Relaxed structures from a DFT study of gaseous HfCl4(py); name: tetrachloro(pyridine)hafnium

They can include metastable forms and fragments. An ion may have rearranged or come apart. Learned potentials proposed many of the starting structures.

The neutral form of HfCl4(py) (5 C, 4 Cl, 5 H, 1 Hf and 1 N atoms, singlet), relaxed in ωB97X-D3(BJ):
16
pbc="F F F"
Hf -1.526 1.224 -1.805
Cl -2.739 2.369 -3.452
Cl -0.244 -0.103 -3.266
Cl -0.493 3.11 -0.852
Cl -3.394 0.266 -0.737
C -0.706 -0.668 0.875
C 0.112 -1.293 1.812
C 1.493 -1.146 1.704
C 2.004 -0.375 0.659
C 1.117 0.214 -0.231
N -0.216 0.071 -0.129
H -1.792 -0.757 0.921
H -0.338 -1.885 2.611
H 2.164 -1.624 2.423
H 3.078 -0.228 0.528
H 1.48 0.824 -1.06

The cation of HfCl4(py) (5 C, 4 Cl, 5 H, 1 Hf and 1 N atoms, charge +1, doublet), relaxed in ωB97X-D3(BJ):
16
pbc="F F F"
Hf -0.796 1.801 1.525
Cl -3.061 1.515 1.303
Cl -0.683 4.221 1.993
Cl 0.05 0.928 3.465
Cl 0.592 3.172 0.021
C 1.107 -0.341 0.292
C 1.588 -1.367 -0.504
C 0.735 -1.937 -1.453
C -0.57 -1.456 -1.571
C -0.983 -0.427 -0.738
N -0.158 0.123 0.179
H 1.74 0.129 1.05
H 2.615 -1.714 -0.377
H 1.086 -2.749 -2.095
H -1.268 -1.874 -2.298
H -1.996 -0.025 -0.791

The anion of HfCl4(py) (5 C, 4 Cl, 5 H, 1 Hf and 1 N atoms, charge -1, doublet), relaxed in ωB97X-D3(BJ):
16
pbc="F F F"
Hf 1.273 -1.477 1.468
Cl 3.513 -0.806 2.002
Cl 0.138 -3.449 2.225
Cl 0.476 -0.239 3.411
Cl 2.085 -2.72 -0.466
C 0.143 1.185 0.391
C -0.569 2.027 -0.421
C -1.325 1.526 -1.514
C -1.286 0.119 -1.712
C -0.555 -0.69 -0.884
N 0.183 -0.201 0.2
H 0.71 1.558 1.245
H -0.546 3.099 -0.2
H -1.901 2.184 -2.167
H -1.835 -0.347 -2.537
H -0.502 -1.769 -1.04

The neutral form of HfCl3(py) (5 C, 3 Cl, 5 H, 1 Hf and 1 N atoms, doublet), relaxed in ωB97X-D3(BJ):
15
pbc="F F F"
Hf -0.806 1.471 1.935
Cl -2.111 0.066 3.27
Cl -1.982 3.313 1.117
Cl 1.133 2.043 3.106
C -0.449 0.635 -1.011
C 0.001 -0.174 -2.021
C 0.742 -1.346 -1.741
C 0.996 -1.641 -0.381
C 0.537 -0.817 0.611
N -0.2 0.35 0.341
H -1.022 1.544 -1.205
H -0.228 0.109 -3.051
H 1.103 -1.994 -2.54
H 1.563 -2.531 -0.097
H 0.724 -1.029 1.668

The cation of HfCl3(py) (5 C, 3 Cl, 5 H, 1 Hf and 1 N atoms, charge +1, singlet), relaxed in ωB97X-D3(BJ):
15
pbc="F F F"
Hf -0.837 1.519 2.009
Cl -2.172 0.123 3.239
Cl -1.935 3.303 1.074
Cl 1.101 2.062 3.1
C -0.448 0.607 -0.974
C -0.007 -0.187 -2.02
C 0.738 -1.333 -1.73
C 1.02 -1.651 -0.398
C 0.549 -0.813 0.598
N -0.173 0.296 0.313
H -1.032 1.515 -1.148
H -0.246 0.092 -3.049
H 1.099 -1.976 -2.538
H 1.599 -2.537 -0.132
H 0.746 -1.019 1.656

The anion of HfCl3(py) (5 C, 3 Cl, 5 H, 1 Hf and 1 N atoms, charge -1, singlet), relaxed in ωB97X-D3(BJ):
15
pbc="F F F"
Hf -0.482 0.902 1.838
Cl -2.103 0.479 3.552
Cl -0.778 3.119 0.896
Cl 1.686 1.165 2.891
C -1.136 0.133 -1.222
C -0.062 -0.112 -2.015
C 1.185 -0.543 -1.388
C 1.193 -0.96 -0.097
C -0.045 -0.931 0.712
N -1.072 -0.031 0.145
H -2.076 0.53 -1.626
H -0.119 0.053 -3.095
H 2.109 -0.546 -1.978
H 2.119 -1.335 0.358
H -0.42 -1.925 1.028
